Relaxed structures: In0.3125Ga0.6875As/In0.125Ga0.875As0.75P0.25 on In0.125Al0.875As(001)

Each layer is strained to the substrate's lattice, and an alloy is one quasirandom cell.

Bulk In0.3125Ga0.6875As, strained in its (001) plane (16 As, 11 Ga and 5 In atoms), relaxed in r2SCAN+rVV10:
32
Lattice="8.0865 0 0 0 8.0865 0 0 0 11.714" pbc="T T T"
In 0.01 4.079 0.729
Ga 4.04 4.089 0.733
In 0.012 8.045 0.731
In 4.034 8.057 0.732
As 5.975 4.153 2.214
As 2.113 4.043 2.287
As 6.068 7.981 2.308
As 2.023 0.005 2.381
In 6.053 2.046 3.733
Ga 2.038 6.048 3.739
Ga 6.049 6.044 3.734
Ga 2.039 2.041 3.753
As 8.071 6.046 5.13
As 0.087 2.032 5.237
As 4.058 6.061 5.151
As 3.959 2.023 5.258
Ga 4.045 4.074 6.588
Ga 8.084 4.071 6.589
Ga 8.084 8.05 6.59
Ga 4.044 8.052 6.589
As 2.023 4.142 7.944
As 6.047 0 8.026
As 6.061 4.042 8.004
As 2.034 7.984 7.966
In 2.043 2.034 9.446
Ga 6.04 2.038 9.446
Ga 2.04 6.047 9.429
Ga 6.045 6.049 9.434
As 0.014 6.062 10.775
As 7.989 2.017 10.891
As 4.027 5.98 10.87
As 4.134 2.121 10.988

Bulk In0.125Ga0.875As0.75P0.25, strained in its (001) plane (12 As, 14 Ga, 2 In and 4 P atoms), relaxed in r2SCAN+rVV10:
32
Lattice="8.0865 0 0 0 8.0865 0 0 0 11.1773" pbc="T T T"
Ga 4.059 4.059 0.59
In 4.057 8.077 0.589
Ga 8.07 4.067 0.686
Ga 8.073 8.061 0.681
As 2.049 4.143 1.999
As 6.04 4.051 2.084
As 1.955 7.982 2.085
As 6.13 8.083 2.171
In 2.015 2.04 3.502
Ga 6.072 2.048 3.526
Ga 2.062 6.044 3.54
Ga 6.028 6.042 3.553
As 0.009 6.042 4.925
P 4.037 6.056 4.906
As 4.125 2.027 4.987
As 8.006 2.038 5.011
Ga 4.016 4.102 6.309
Ga 4.054 8.025 6.28
Ga 8.074 8.065 6.34
Ga 0.035 4.061 6.368
P 2.033 4.052 7.671
As 6.06 4.064 7.688
As 2.043 8.079 7.701
As 6.04 8.066 7.722
Ga 2.06 2.086 9.044
Ga 6.027 2.045 9.082
Ga 2.051 6.003 9.052
Ga 6.029 6.044 9.091
P 4.036 2.125 10.383
P 4.045 5.965 10.364
As 8.076 6.057 10.439
As 0.006 2.029 10.466

A superlattice of the two layers (43 As, 35 Ga, 13 In and 5 P atoms), relaxed in r2SCAN:
96
Lattice="8.0865 0 0 0 8.0865 0 0 0 34.336" pbc="T T T"
Ga 4.038 4.129 0.786
In 0.017 8.029 0.804
In 4.03 8.003 0.777
In 0.013 4.085 0.864
As 5.954 4.169 2.284
As 2.134 4.057 2.359
As 6.059 7.969 2.353
As 2.032 8.084 2.435
Ga 2.054 2.041 3.791
In 6.04 2.042 3.759
Ga 2.04 6.054 3.797
Ga 6.046 6.051 3.793
As 0.085 2.034 5.248
As 8.071 6.049 5.169
As 4.057 6.065 5.196
As 3.962 2.023 5.293
Ga 4.045 4.075 6.613
Ga 8.083 4.068 6.606
Ga 4.043 8.057 6.61
Ga 8.082 8.059 6.603
As 6.046 0.004 8.028
As 6.061 4.043 8.015
As 2.021 4.141 7.956
As 2.032 7.989 7.968
In 2.044 2.03 9.444
Ga 6.036 2.035 9.44
Ga 2.04 6.055 9.422
Ga 6.042 6.057 9.427
As 0.012 6.081 10.75
As 7.986 1.999 10.867
As 4.026 5.988 10.857
As 4.134 2.116 10.976
In 0.012 4.078 12.37
Ga 4.04 4.088 12.414
In 0.01 8.044 12.435
In 4.034 8.059 12.436
As 2.091 4.044 13.928
As 5.996 4.149 13.854
As 6.067 7.984 14.009
As 2.021 0.011 14.077
Ga 2.018 2.07 15.415
In 6.081 2.071 15.398
Ga 2.022 6.027 15.389
Ga 6.066 6.015 15.384
As 4.058 5.972 16.745
As 8.072 6.034 16.793
As 0.092 2.041 16.936
As 3.958 2.13 16.864
Ga 8.083 8.031 18.249
Ga 0.003 4.091 18.285
Ga 4.045 4.091 18.274
In 4.062 8.055 18.265
As 2.03 4.175 19.643
As 6.063 4.06 19.693
As 1.932 7.957 19.7
As 6.165 8.079 19.778
In 2.002 2.035 21.085
Ga 6.088 2.05 21.12
Ga 6.042 6.044 21.16
Ga 2.048 6.053 21.179
As 0.003 6.043 22.543
P 4.044 6.058 22.498
As 4.124 2.026 22.555
As 8.01 2.038 22.607
Ga 4.019 4.096 23.885
Ga 4.056 8.029 23.854
Ga 8.071 8.069 23.928
Ga 0.035 4.056 23.958
P 2.034 4.05 25.242
As 6.06 4.061 25.263
As 2.045 8.08 25.266
As 6.038 8.069 25.29
Ga 6.027 2.04 26.638
Ga 2.059 2.082 26.602
Ga 2.05 6.005 26.608
Ga 6.03 6.048 26.65
P 4.037 2.12 27.918
P 4.042 5.966 27.905
As 0.005 2.017 28.013
As 8.078 6.066 27.995
Ga 4.061 4.052 29.282
In 4.05 8.079 29.293
Ga 8.066 4.059 29.385
Ga 8.075 8.064 29.425
As 2.052 4.121 30.669
As 6.033 4.044 30.765
As 1.975 7.991 30.811
As 6.102 8.082 30.884
In 2.037 2.06 32.221
Ga 6.042 2.06 32.219
Ga 2.084 6.007 32.197
Ga 6.005 6.021 32.233
As 0.023 6.025 33.508
P 4.021 5.964 33.592
As 7.986 2.04 33.653
As 4.134 2.12 33.734
